Relaxed surfaces of GeAsCuTe (C2/m)

Miller indices refer to the conventional cell with roughly a = 7.0 Å, b = 12.1 Å, c = 41.2 Å, beta = 96.3°. A slab's termination, or an adsorbate's site, needn't be the most stable one. Unless it was free, the lattice is the bulk crystal's, which may come from another functional.

A (001) slab (18 As, 18 Cu, 18 Ge and 18 Te atoms), relaxed in RPBE:
72
Lattice="6.9913 0 0 3.4958 6.0546 0 0 0 52.5817" pbc="T T F"
Te 3.439 1.985 6.41
Te 7.048 4.069 6.41
As 3.512 6.026 6.461
Cu 5.885 1.915 7.306
Ge 2.441 4.152 7.634
Ge 5.671 6.016 7.634
Te 5.893 1.902 9.904
As 2.458 0.043 10.128
As 9.22 3.948 10.128
Ge 4.631 4.089 10.732
Cu 1.249 1.923 10.898
Cu 8.197 5.935 10.898
Te 4.587 0.017 13.498
Te 8.179 2.09 13.498
Te 4.72 3.934 13.531
Ge 6.99 0.003 14.56
Cu 3.44 1.996 14.67
Cu 7.038 4.073 14.67
As 3.609 2.014 17.031
As 6.938 3.936 17.031
As 6.95 0.072 17.129
Ge 2.304 3.968 17.849
Ge 5.899 6.044 17.849
Cu 5.816 2.037 17.972
Te 5.832 2.008 20.543
Te 2.323 0.002 20.575
Te 9.324 4.044 20.575
Cu 4.678 4.007 21.537
Cu 4.664 0.022 21.551
Cu 8.136 2.027 21.551
As 1.168 2.022 23.948
As 4.66 4.038 23.936
As 8.152 6.054 23.948
Ge 0 0 25.009
Ge 3.5 2.024 25.011
Ge 6.984 4.036 25.011
Ge 0 0 27.573
Ge 3.503 2.019 27.571
Ge 6.987 4.03 27.571
As 2.335 0.001 28.634
As 5.827 2.016 28.646
As 9.319 4.033 28.634
Cu 5.809 2.047 31.045
Cu 2.351 4.028 31.031
Cu 5.823 6.032 31.031
Te 1.163 2.01 32.006
Te 4.655 4.047 32.039
Te 8.164 6.052 32.006
Cu 4.672 4.018 34.61
Ge 4.588 0.011 34.733
Ge 8.183 2.086 34.733
As 3.537 5.983 35.452
As 3.549 2.119 35.55
As 6.878 4.041 35.55
Cu 3.449 1.981 37.911
Cu 7.047 4.058 37.911
Ge 3.497 6.052 38.022
Te 5.767 2.12 39.05
Te 2.308 3.964 39.084
Te 5.9 6.038 39.084
Cu 2.29 0.12 41.684
Cu 9.238 4.131 41.684
Ge 5.856 1.966 41.85
As 1.267 2.107 42.453
As 8.029 6.011 42.453
Te 4.594 4.152 42.678
Ge 4.817 0.038 44.948
Ge 8.046 1.902 44.948
Cu 4.602 4.139 45.276
As 6.975 0.029 46.12
Te 3.439 1.986 46.171
Te 7.048 4.069 46.171

A (001) slab with CO2H added as an adsorbate (18 As, 1 C, 18 Cu, 18 Ge, 1 H, 2 O and 18 Te atoms), relaxed in RPBE with the first 66 atoms held:
76
Lattice="-3.4955 6.0546 0 -6.9913 0 0 0 0 52.5817" pbc="T T F"
Te -3.552 1.985 5.16
Te -6.934 4.069 5.16
As -3.479 6.026 5.211
Cu -1.106 1.915 6.056
Ge -4.55 4.152 6.384
Ge -8.312 6.016 6.384
Te -1.098 1.902 8.654
As -4.533 0.043 8.878
As -4.762 3.948 8.878
Ge -2.36 4.089 9.482
Cu -5.743 1.923 9.648
Cu -5.785 5.935 9.648
Te -2.404 0.017 12.248
Te -5.804 2.09 12.248
Te -2.271 3.934 12.281
Ge -0.002 0.003 13.31
Cu -3.551 1.996 13.42
Cu -6.945 4.073 13.42
As -3.382 2.014 15.781
As -7.044 3.936 15.781
As -0.041 0.072 15.879
Ge -4.688 3.968 16.599
Ge -8.084 6.044 16.599
Cu -1.176 2.037 16.722
Te -4.669 0.002 19.325
Te -1.159 2.008 19.293
Te -4.659 4.044 19.325
Cu -2.327 0.022 20.301
Cu -5.847 2.027 20.301
Cu -2.314 4.007 20.287
As -5.823 2.022 22.698
As -2.332 4.038 22.686
As -5.831 6.054 22.698
Ge 0 0 23.759
Ge -3.491 2.024 23.761
Ge -6.999 4.036 23.761
Ge 0 0 26.323
Ge -3.488 2.019 26.321
Ge -6.996 4.03 26.321
As -4.656 0.001 27.384
As -1.164 2.016 27.396
As -4.664 4.033 27.384
Cu -1.182 2.047 29.795
Cu -4.64 4.028 29.781
Cu -8.159 6.032 29.781
Te -5.828 2.01 30.756
Te -2.336 4.047 30.789
Te -5.818 6.052 30.756
Cu -2.32 4.018 33.36
Ge -2.403 0.011 33.483
Ge -5.799 2.086 33.483
As -3.454 5.983 34.202
As -3.442 2.119 34.3
As -7.105 4.041 34.3
Cu -3.542 1.981 36.661
Cu -6.936 4.058 36.661
Ge -3.494 6.052 36.772
Te -1.224 2.12 37.8
Te -4.683 3.964 37.834
Te -8.083 6.038 37.834
Cu -4.701 0.12 40.434
Cu -4.744 4.131 40.434
Ge -1.135 1.966 40.6
As -5.725 2.107 41.203
As -5.953 6.011 41.203
Te -2.397 4.152 41.428
Ge -2.345 0.112 43.694
Ge -5.903 2.09 43.692
Cu -9.304 4.011 43.999
As -10.474 6.038 44.565
Te -3.604 2.038 45.058
Te -6.947 4.139 45.054
C -7.231 0.456 46.548
O -0.896 1.368 47.007
O -10.024 5.624 47.311
H -10.164 5.889 48.246

A (001) slab with CO2H added as an adsorbate (18 As, 1 C, 18 Cu, 18 Ge, 1 H, 2 O and 18 Te atoms), relaxed in RPBE with the first 66 atoms held:
76
Lattice="-3.4955 6.0546 0 -6.9913 0 0 0 0 52.5817" pbc="T T F"
Te -3.552 1.985 5.16
Te -6.934 4.069 5.16
As -3.479 6.026 5.211
Cu -1.106 1.915 6.056
Ge -4.55 4.152 6.384
Ge -8.312 6.016 6.384
Te -1.098 1.902 8.654
As -4.533 0.043 8.878
As -4.762 3.948 8.878
Ge -2.36 4.089 9.482
Cu -5.743 1.923 9.648
Cu -5.785 5.935 9.648
Te -2.404 0.017 12.248
Te -5.804 2.09 12.248
Te -2.271 3.934 12.281
Ge -0.002 0.003 13.31
Cu -3.551 1.996 13.42
Cu -6.945 4.073 13.42
As -3.382 2.014 15.781
As -7.044 3.936 15.781
As -0.041 0.072 15.879
Ge -4.688 3.968 16.599
Ge -8.084 6.044 16.599
Cu -1.176 2.037 16.722
Te -4.669 0.002 19.325
Te -1.159 2.008 19.293
Te -4.659 4.044 19.325
Cu -2.327 0.022 20.301
Cu -5.847 2.027 20.301
Cu -2.314 4.007 20.287
As -5.823 2.022 22.698
As -2.332 4.038 22.686
As -5.831 6.054 22.698
Ge 0 0 23.759
Ge -3.491 2.024 23.761
Ge -6.999 4.036 23.761
Ge 0 0 26.323
Ge -3.488 2.019 26.321
Ge -6.996 4.03 26.321
As -4.656 0.001 27.384
As -1.164 2.016 27.396
As -4.664 4.033 27.384
Cu -1.182 2.047 29.795
Cu -4.64 4.028 29.781
Cu -8.159 6.032 29.781
Te -5.828 2.01 30.756
Te -2.336 4.047 30.789
Te -5.818 6.052 30.756
Cu -2.32 4.018 33.36
Ge -2.403 0.011 33.483
Ge -5.799 2.086 33.483
As -3.454 5.983 34.202
As -3.442 2.119 34.3
As -7.105 4.041 34.3
Cu -3.542 1.981 36.661
Cu -6.936 4.058 36.661
Ge -3.494 6.052 36.772
Te -1.224 2.12 37.8
Te -4.683 3.964 37.834
Te -8.083 6.038 37.834
Cu -4.701 0.12 40.434
Cu -4.744 4.131 40.434
Ge -1.135 1.966 40.6
As -5.725 2.107 41.203
As -5.953 6.011 41.203
Te -2.397 4.152 41.428
Ge -2.303 0.042 43.681
Ge -5.867 2.034 43.685
Cu -9.269 3.947 44.005
As -10.436 5.984 44.568
Te -3.556 1.961 45.055
Te -6.903 4.068 45.059
O -0.448 0.589 46.342
C -6.829 0.067 47.419
O -9.436 5.29 47.437
H -7.265 0.519 48.336
